Relaxed structures from a DFT study of interstitial Cu at the Ga core of the 30° Shockley partial in GaAs (F-43m)

They can include metastable forms and reference structures, such as a clean host or a free molecule. Learned potentials proposed many of the starting structures, and made any amorphous part.

The defect in the dipole's cell (As288CuGa288, charge +2), relaxed in r2SCAN:
577
Lattice="21.4436 -19.6645 0.9696 20.3312 19.6645 -0.8532 0 0 16.0337" pbc="T T T"
As 12.492 9.404 -0.355
Ga 28.719 10.23 -0.286
As 17.193 6.135 -0.18
Ga 26.452 6.944 -0.197
As 19.485 9.398 -0.164
As 26.423 9.394 -0.207
Ga 14.826 10.211 -0.233
Ga 21.801 10.209 -0.158
As 14.853 12.674 -0.21
Ga 24.112 13.48 -0.154
As 21.912 2.854 -0.062
Ga 17.26 3.684 -0.112
Ga 24.214 3.675 -0.084
As 24.148 6.127 -0.146
Ga 19.512 6.943 -0.147
As 21.802 12.665 -0.127
Ga 17.184 13.483 -0.138
As 17.25 15.942 -0.054
As 24.135 15.935 -0.08
Ga 19.582 16.777 -0.028
As 12.969 -0.453 0.145
As 19.727 -0.412 0.073
Ga 15.215 0.416 0.059
Ga 22.028 0.402 0.058
Ga 12.987 -2.914 0.29
Ga 26.858 -2.867 0.257
As 29.286 -6.95 0.414
As 31.629 -3.626 0.425
Ga 10.728 -6.3 0.47
Ga 31.615 -6.103 0.511
As 10.756 -3.891 0.476
As 8.39 -7.002 0.594
Ga 6.099 -2.897 0.716
Ga 33.978 -2.846 0.826
As 6.139 -0.423 0.857
Ga 3.902 0.447 0.964
As 34.035 -0.376 1.13
As 41.227 -0.423 1.096
Ga 38.945 0.421 1.157
As 4.22 2.888 1.202
Ga 6.582 3.689 1.267
As 6.636 6.145 1.372
Ga 34.479 3.77 1.494
As 34.524 6.205 1.531
Ga 8.982 6.927 1.563
Ga 11.327 10.243 1.626
As 11.427 2.811 1.686
As 32.183 3.005 1.684
As 13.688 6.131 1.726
Ga 29.903 7.004 1.676
As 29.889 9.441 1.695
As 9.581 -0.618 1.765
Ga 13.743 3.675 1.803
As 27.618 6.141 1.799
Ga 16.015 6.945 1.809
As 15.998 9.403 1.785
As 22.958 9.393 1.843
Ga 18.323 10.213 1.837
Ga 25.267 10.206 1.805
As 25.26 12.657 1.833
As 18.432 2.859 1.917
As 25.377 2.858 1.925
Ga 20.743 3.673 1.93
Ga 27.67 3.687 1.871
As 20.677 6.126 1.866
Ga 22.988 6.94 1.859
As 18.337 12.671 1.87
Ga 20.657 13.488 1.887
As 30.002 -0.423 2.004
Ga 25.509 0.406 2.039
As 20.708 15.945 1.97
Ga 23.025 16.777 1.952
As 16.279 -0.412 2.119
As 23.213 -0.419 2.066
Ga 11.766 0.398 2.079
Ga 18.577 0.411 2.078
As 18.736 -16.782 2.202
Ga 21.049 -15.95 2.17
As 21.043 -3.683 2.199
Ga 16.41 -2.865 2.222
Ga 23.355 -2.871 2.205
As 21.109 -13.497 2.252
Ga 16.5 -12.659 2.309
Ga 23.43 -12.681 2.263
As 16.502 -10.211 2.335
As 23.45 -10.225 2.294
Ga 18.813 -9.4 2.293
Ga 25.775 -9.416 2.339
As 25.764 -6.959 2.316
As 18.79 -6.948 2.278
Ga 21.102 -6.136 2.264
As 14.117 -3.7 2.309
As 28.045 -3.687 2.303
Ga 30.363 -2.838 2.347
Ga 14.156 -6.153 2.353
Ga 28.089 -6.145 2.391
Ga 9.555 -3.006 2.407
Ga 32.101 0.679 2.427
As 30.447 -10.262 2.491
Ga 11.874 -9.433 2.466
As 11.861 -6.992 2.495
As 32.79 -6.946 2.547
Ga 7.231 -6.197 2.613
Ga 35.127 -6.152 2.746
As 7.249 -3.753 2.667
Ga 7.493 0.418 2.745
As 35.179 -3.685 2.822
Ga 37.532 -2.889 2.918
As 2.832 -0.422 2.973
Ga 0.551 0.425 3.031
As 37.732 -0.425 3.105
Ga 35.456 0.431 3.206
As 7.796 2.83 3.26
As 35.607 2.893 3.45
Ga 10.171 3.587 3.612
As 10.163 6.072 3.599
Ga 33.375 7.001 3.559
Ga 31.072 3.86 3.702
As 31.047 6.271 3.684
Ga 12.492 6.928 3.705
As 12.493 9.402 3.656
Ga 28.733 10.23 3.719
As 17.188 6.127 3.83
Ga 26.46 6.954 3.809
As 19.487 9.396 3.844
As 26.429 9.404 3.8
Ga 14.822 10.221 3.774
As 14.841 12.688 3.797
As 14.928 2.856 3.851
As 21.915 2.856 3.945
As 28.836 2.863 3.86
Ga 17.253 3.673 3.902
Ga 24.215 3.675 3.923
As 24.156 6.129 3.861
Ga 19.509 6.94 3.863
Ga 21.804 10.212 3.851
As 21.814 12.67 3.88
Ga 17.173 13.492 3.871
Ga 24.128 13.489 3.854
As 24.18 15.949 3.925
Ga 28.893 0.383 4.029
As 17.226 15.952 3.957
Ga 19.555 16.778 3.981
As 19.766 -0.415 4.075
As 26.615 -0.424 4.087
Ga 15.06 0.412 4.094
Ga 22.058 0.405 4.06
As 22.186 -16.779 4.169
Ga 17.585 -15.95 4.219
Ga 24.516 -15.948 4.182
As 17.578 -3.686 4.223
As 24.528 -3.692 4.233
Ga 19.88 -2.867 4.194
As 12.734 -0.433 4.202
As 17.639 -13.495 4.296
As 24.585 -13.494 4.271
Ga 19.952 -12.676 4.263
Ga 26.918 -12.684 4.336
As 19.966 -10.221 4.295
Ga 22.283 -9.408 4.294
As 15.328 -6.958 4.342
As 22.265 -6.953 4.278
Ga 17.632 -6.138 4.284
Ga 24.586 -6.147 4.305
Ga 12.941 -2.881 4.302
Ga 26.844 -2.87 4.272
As 13.049 -10.232 4.438
As 26.95 -10.223 4.357
Ga 15.35 -9.405 4.352
As 29.295 -6.938 4.419
As 31.651 -3.591 4.416
Ga 29.284 -9.412 4.468
Ga 10.67 -6.136 4.487
Ga 31.624 -6.078 4.511
As 10.636 -3.657 4.5
As 8.382 -6.988 4.602
Ga 6.168 -2.899 4.718
Ga 34.029 -2.857 4.836
As 6.414 -0.435 4.815
Ga 4.09 0.42 4.935
Ga 32.235 0.653 4.914
As 41.128 -0.419 5.109
As 34.366 -0.434 5.23
Ga 38.836 0.423 5.173
As 4.249 2.876 5.2
Ga 6.598 3.68 5.26
As 6.647 6.14 5.369
Ga 34.502 3.773 5.485
As 34.533 6.208 5.543
As 32.224 2.986 5.647
Ga 8.987 6.929 5.563
Ga 11.326 10.251 5.631
As 11.386 2.788 5.717
As 13.676 6.114 5.739
Ga 29.897 7.015 5.714
As 29.888 9.45 5.716
Ga 13.723 3.651 5.821
Ga 27.664 3.691 5.844
As 27.614 6.145 5.808
Ga 16.007 6.937 5.816
As 15.994 9.398 5.788
Ga 18.32 10.211 5.842
Ga 25.266 10.2 5.816
As 25.255 12.651 5.847
As 18.44 2.859 5.925
As 25.373 2.858 5.935
Ga 20.75 3.673 5.939
As 20.68 6.126 5.874
Ga 22.991 6.937 5.865
As 22.957 9.39 5.851
As 18.337 12.67 5.87
Ga 20.658 13.489 5.889
Ga 23.029 16.785 5.943
As 30.234 -0.356 5.989
As 20.712 15.948 5.963
As 16.306 -0.417 6.069
As 23.191 -0.421 6.095
Ga 18.599 0.41 6.055
Ga 25.477 0.406 6.075
As 18.711 -16.782 6.211
Ga 21.032 -15.95 6.179
As 21.04 -3.684 6.215
Ga 16.412 -2.869 6.216
Ga 23.352 -2.872 6.219
As 21.101 -13.495 6.26
Ga 16.506 -12.656 6.316
Ga 23.423 -12.673 6.272
As 16.505 -10.209 6.349
As 23.451 -10.218 6.302
Ga 18.814 -9.399 6.305
Ga 25.778 -9.407 6.349
As 18.788 -6.947 6.293
As 25.775 -6.948 6.324
Ga 14.161 -6.156 6.348
Ga 21.101 -6.137 6.277
As 14.12 -3.704 6.288
As 28.072 -3.663 6.305
Ga 30.396 -2.794 6.339
Ga 11.627 0.387 6.274
Ga 11.875 -9.435 6.441
As 11.864 -6.996 6.437
Ga 28.103 -6.127 6.396
As 30.45 -10.26 6.497
As 32.787 -6.936 6.553
Ga 7.226 -6.209 6.632
Ga 9.523 -3.004 6.624
As 7.224 -3.77 6.713
Ga 35.125 -6.151 6.769
As 35.172 -3.688 6.861
Ga 37.523 -2.879 6.943
As 2.86 -0.412 6.905
Ga 7.351 0.439 6.945
Ga 0.568 0.426 6.976
As 37.706 -0.417 7.185
As 9.516 -0.611 7.254
Ga 35.422 0.46 7.289
As 7.758 2.857 7.288
As 35.603 2.912 7.469
Ga 10.149 3.605 7.634
As 10.154 6.084 7.61
Ga 33.371 7.009 7.566
Ga 31.076 3.747 7.68
As 31.069 6.194 7.682
Ga 12.487 6.933 7.713
As 12.492 9.407 7.661
Ga 28.72 10.231 7.732
As 17.193 6.136 7.836
Ga 26.455 6.941 7.821
As 26.424 9.392 7.811
Ga 14.826 10.213 7.782
As 14.853 12.676 7.803
Ga 28.99 0.449 7.95
As 14.948 2.854 7.857
As 28.813 2.891 7.858
Ga 17.26 3.684 7.905
Ga 24.22 3.673 7.936
As 24.15 6.125 7.874
Ga 19.512 6.944 7.869
As 19.485 9.399 7.851
Ga 21.801 10.211 7.858
As 21.801 12.667 7.888
Ga 17.184 13.487 7.877
Ga 24.111 13.481 7.862
As 24.134 15.936 7.935
As 21.916 2.854 7.959
As 17.249 15.946 7.957
Ga 19.58 16.78 7.986
As 19.734 -0.411 8.097
As 26.701 -0.411 8.061
Ga 15.214 0.416 8.077
Ga 22.039 0.402 8.088
As 22.19 -16.779 8.165
Ga 24.521 -15.951 8.177
Ga 17.583 -15.946 8.236
As 17.564 -3.68 8.235
As 24.543 -3.683 8.239
Ga 19.87 -2.863 8.205
As 12.969 -0.453 8.163
As 17.641 -13.492 8.308
As 24.587 -13.497 8.269
Ga 19.954 -12.674 8.274
Ga 26.923 -12.694 8.336
As 19.971 -10.219 8.304
Ga 22.288 -9.404 8.304
As 22.274 -6.949 8.286
Ga 17.622 -6.133 8.295
Ga 24.594 -6.139 8.312
Ga 12.987 -2.914 8.307
Ga 26.863 -2.862 8.271
As 13.028 -10.21 8.447
As 26.951 -10.229 8.363
Ga 15.339 -9.403 8.361
As 15.314 -6.952 8.354
As 29.293 -6.939 8.428
As 31.639 -3.592 8.426
Ga 29.284 -9.414 8.474
Ga 10.729 -6.3 8.487
Ga 31.621 -6.078 8.521
As 10.756 -3.891 8.493
As 8.39 -7.001 8.611
Ga 6.098 -2.896 8.732
Ga 33.995 -2.827 8.86
As 6.136 -0.423 8.87
Ga 3.897 0.447 8.975
As 41.223 -0.42 9.106
Ga 38.939 0.42 9.161
As 4.218 2.888 9.217
As 34.183 -0.374 9.256
Ga 6.581 3.69 9.283
As 6.636 6.146 9.389
Ga 34.498 3.765 9.51
As 34.53 6.202 9.549
Ga 8.982 6.928 9.579
Ga 11.327 10.248 9.64
As 11.427 2.811 9.702
As 32.194 3.019 9.696
As 13.688 6.131 9.742
Ga 29.906 7.008 9.693
As 29.891 9.444 9.713
As 9.579 -0.618 9.78
Ga 13.742 3.675 9.819
As 27.623 6.14 9.819
Ga 16.015 6.945 9.825
As 15.998 9.403 9.799
Ga 25.266 10.207 9.822
As 25.259 12.658 9.849
As 18.433 2.86 9.934
As 25.389 2.857 9.947
Ga 20.744 3.675 9.947
Ga 27.681 3.685 9.884
As 20.677 6.128 9.883
Ga 22.988 6.941 9.875
As 22.958 9.394 9.859
Ga 18.322 10.213 9.852
As 18.337 12.672 9.884
Ga 20.656 13.489 9.903
As 30.049 -0.418 10.012
As 20.707 15.947 9.984
Ga 23.024 16.778 9.967
As 16.279 -0.412 10.137
As 23.246 -0.414 10.092
Ga 11.763 0.398 10.095
Ga 18.577 0.412 10.096
Ga 25.555 0.406 10.07
As 18.732 -16.782 10.214
Ga 21.045 -15.95 10.184
As 21.05 -3.679 10.217
Ga 16.41 -2.864 10.239
Ga 23.364 -2.867 10.224
As 21.109 -13.496 10.267
Ga 16.504 -12.658 10.326
Ga 23.43 -12.679 10.279
As 23.452 -10.223 10.31
Ga 18.816 -9.398 10.31
As 25.769 -6.955 10.332
As 18.793 -6.945 10.295
Ga 21.106 -6.133 10.281
As 14.117 -3.699 10.326
As 28.055 -3.681 10.318
Ga 32.181 0.656 10.261
As 16.506 -10.21 10.353
Ga 25.777 -9.413 10.356
Ga 14.157 -6.152 10.37
Ga 28.095 -6.139 10.406
Ga 9.554 -3.005 10.424
Ga 30.376 -2.839 10.36
As 30.448 -10.259 10.507
Ga 11.876 -9.432 10.484
As 11.861 -6.991 10.513
As 32.791 -6.938 10.56
Ga 7.231 -6.196 10.63
As 7.248 -3.752 10.683
Ga 35.133 -6.16 10.766
As 35.193 -3.697 10.841
Ga 7.49 0.418 10.76
Ga 37.546 -2.891 10.939
As 2.833 -0.421 10.986
Ga 0.552 0.426 11.043
As 37.796 -0.434 11.148
Ga 35.527 0.4 11.208
As 7.794 2.83 11.276
As 35.623 2.876 11.468
Ga 10.169 3.587 11.628
As 10.162 6.071 11.615
Ga 33.386 7.004 11.576
Ga 31.09 3.871 11.717
As 31.057 6.28 11.701
Ga 12.491 6.928 11.721
As 12.493 9.402 11.67
Ga 28.733 10.231 11.737
As 17.187 6.128 11.846
Ga 26.459 6.955 11.824
As 26.429 9.405 11.816
Ga 14.824 10.214 11.791
As 14.845 12.679 11.815
As 14.926 2.856 11.867
As 28.857 2.882 11.888
Ga 17.252 3.674 11.918
Ga 24.217 3.677 11.939
As 24.156 6.13 11.877
Ga 19.508 6.941 11.879
As 19.486 9.397 11.86
Ga 21.803 10.213 11.867
As 21.813 12.671 11.896
Ga 17.176 13.484 11.89
Ga 24.127 13.49 11.87
As 24.179 15.95 11.941
As 21.917 2.857 11.961
As 17.234 15.943 11.977
Ga 19.562 16.776 12.001
As 19.77 -0.413 12.09
As 26.697 -0.412 12.127
Ga 15.057 0.412 12.11
Ga 22.064 0.406 12.073
Ga 28.996 0.417 12.065
As 22.185 -16.778 12.183
Ga 17.59 -15.95 12.236
Ga 24.515 -15.948 12.197
As 17.58 -3.684 12.24
Ga 19.882 -2.865 12.21
As 12.732 -0.432 12.218
As 17.645 -13.494 12.313
As 24.585 -13.494 12.286
Ga 19.956 -12.674 12.279
As 19.97 -10.218 12.311
Ga 22.287 -9.404 12.311
As 22.272 -6.948 12.295
Ga 17.634 -6.136 12.3
Ga 24.593 -6.139 12.322
As 24.543 -3.683 12.251
Ga 12.94 -2.881 12.318
Ga 26.864 -2.865 12.293
Ga 26.918 -12.683 12.352
As 26.951 -10.222 12.374
Ga 15.353 -9.402 12.368
As 15.33 -6.956 12.359
As 29.297 -6.937 12.436
As 31.653 -3.591 12.439
As 13.053 -10.229 12.455
Ga 29.285 -9.412 12.485
Ga 10.669 -6.135 12.503
Ga 31.627 -6.08 12.529
As 10.635 -3.657 12.516
As 8.382 -6.987 12.619
Ga 6.168 -2.898 12.735
Ga 32.325 0.715 12.735
As 6.414 -0.435 12.832
Ga 34.036 -2.88 12.851
Ga 4.09 0.421 12.951
As 41.158 -0.422 13.136
Ga 38.877 0.425 13.201
As 4.248 2.877 13.216
As 34.436 -0.456 13.263
Ga 6.597 3.679 13.277
As 6.646 6.139 13.385
Ga 34.528 3.776 13.497
As 34.543 6.21 13.56
Ga 8.987 6.927 13.58
Ga 11.326 10.246 13.647
As 11.385 2.787 13.734
As 32.245 2.996 13.671
Ga 29.899 7.015 13.73
As 29.888 9.45 13.732
Ga 13.722 3.651 13.837
As 13.675 6.114 13.755
As 27.614 6.148 13.824
Ga 16.006 6.936 13.834
As 15.994 9.395 13.807
Ga 25.265 10.202 13.831
As 18.438 2.86 13.94
Ga 27.662 3.695 13.867
As 20.679 6.127 13.889
Ga 22.989 6.939 13.88
As 22.957 9.391 13.867
Ga 18.32 10.208 13.86
As 18.339 12.666 13.89
As 25.254 12.651 13.863
Ga 20.659 13.487 13.907
As 25.372 2.859 13.95
Ga 20.747 3.674 13.953
As 20.715 15.946 13.984
Ga 23.032 16.784 13.962
As 16.304 -0.417 14.083
As 23.198 -0.42 14.104
As 30.351 -0.36 14.13
Ga 18.595 0.411 14.066
Ga 25.486 0.407 14.083
As 18.72 -16.779 14.23
Ga 21.038 -15.948 14.197
As 21.043 -3.682 14.23
Ga 16.412 -2.869 14.231
Ga 23.355 -2.871 14.233
As 21.105 -13.494 14.277
Ga 16.513 -12.652 14.333
Ga 23.426 -12.672 14.289
As 23.453 -10.216 14.319
Ga 18.817 -9.396 14.321
As 18.791 -6.945 14.309
As 25.777 -6.946 14.341
Ga 21.103 -6.135 14.293
As 14.119 -3.704 14.304
As 28.08 -3.662 14.328
Ga 11.626 0.387 14.291
As 16.508 -10.206 14.365
Ga 25.78 -9.406 14.366
Ga 14.161 -6.156 14.364
Ga 28.107 -6.128 14.414
Ga 30.413 -2.821 14.384
As 30.449 -10.262 14.514
Ga 11.875 -9.435 14.457
As 11.864 -6.995 14.453
As 32.786 -6.942 14.572
Ga 7.225 -6.209 14.649
Ga 9.522 -3.004 14.641
As 7.223 -3.769 14.729
Ga 35.127 -6.165 14.786
As 35.176 -3.703 14.877
As 2.87 -0.414 14.928
Ga 37.527 -2.893 14.961
Ga 0.581 0.426 15.003
Ga 7.35 0.438 14.962
Cu 32.62 0.075 15.133
As 37.746 -0.432 15.209
As 9.516 -0.611 15.272
Ga 35.487 0.472 15.309
As 7.758 2.856 15.305
As 35.613 2.92 15.496
As 10.154 6.082 15.627
Ga 33.369 7.008 15.58
Ga 10.148 3.604 15.651
Ga 31.069 3.74 15.708
As 31.068 6.188 15.697
Ga 12.487 6.931 15.73
As 14.948 2.854 15.874
As 28.803 2.887 15.877
Ga 28.956 0.445 16
As 26.675 -0.418 16.078
As 22.193 -16.779 16.184
Ga 24.523 -15.952 16.196
As 17.562 -3.681 16.25
Ga 19.868 -2.864 16.22
Ga 17.595 -15.942 16.256
As 17.644 -13.489 16.326
As 24.587 -13.498 16.287
Ga 19.957 -12.673 16.291
As 19.972 -10.219 16.321
Ga 22.288 -9.405 16.321
As 22.273 -6.95 16.303
Ga 17.621 -6.134 16.31
Ga 24.593 -6.141 16.329
As 24.539 -3.685 16.256
Ga 26.922 -12.696 16.354
As 26.949 -10.233 16.38
Ga 15.338 -9.403 16.377
As 15.313 -6.953 16.37
As 13.027 -10.211 16.462
Ga 29.281 -9.422 16.492
